Relaxed crystal structures

Ti2InN (P63/mmc), no spin, relaxed in r2SCAN:
{"group": "P6_3/mmc", "cell": {"a": 3.068, "c": 14.036}, "sites": [["N", "2a", 0, 0, 0], ["Ti", "4f", "1/3", "2/3", 0.0797], ["In", "2d", "1/3", "2/3", 0.75]]}
